Relaxed crystal structures

LaTl (Pm-3m), relaxed in PBE:
{"group": "Pm-3m", "cell": {"a": 3.994}, "sites": [["La", "1a", 0, 0, 0], ["Tl", "1b", 0.5, 0.5, 0.5]]}

La5Tl3 (I4/mcm), relaxed in PBE:
{"group": "I4/mcm", "cell": {"a": 12.881, "c": 6.425}, "sites": [["La", "4b", 0, 0.5, 0.25], ["La", "16k", 0.0866, 0.2197, 0], ["Tl", "4a", 0, 0, 0.25], ["Tl", "8h", 0.1608, 0.6608, 0]]}

La2Tl (I4/mmm), relaxed in PBE:
{"group": "I4/mmm", "cell": {"a": 4.878, "c": 17.657}, "sites": [["La", "4c", 0, 0.5, 0], ["La", "4e", 0, 0, 0.32], ["Tl", "4e", 0, 0, 0.1367]]}

La2Tl (P63/mmc), relaxed in PBE:
{"group": "P6_3/mmc", "cell": {"a": 5.673, "c": 7.12}, "sites": [["La", "2a", 0, 0, 0], ["La", "2d", "1/3", "2/3", 0.75], ["Tl", "2c", "1/3", "2/3", 0.25]]}

La2Tl (I4/mmm), relaxed in PBE:
{"group": "I4/mmm", "cell": {"a": 4.277, "c": 10.414}, "sites": [["Tl", "2a", 0, 0, 0], ["La", "4e", 0, 0, 0.3382]]}

La5Tl3 (P63/mcm), relaxed in PBE:
{"group": "P6_3/mcm", "cell": {"a": 9.515, "c": 7.106}, "sites": [["La", "4d", "1/3", "2/3", 0], ["La", "6g", 0.2376, 0, 0.25], ["Tl", "6g", 0.5986, 0, 0.25]]}

La5Tl2 (I4/mmm), relaxed in PBE:
{"group": "I4/mmm", "cell": {"a": 4.998, "c": 37.968}, "sites": [["La", "4c", 0, 0.5, 0], ["La", "8g", 0, 0.5, 0.1372], ["La", "4e", 0, 0, 0.4339], ["La", "4e", 0, 0, 0.2826], ["Tl", "4e", 0, 0, 0.0683], ["Tl", "4e", 0, 0, 0.1979]]}
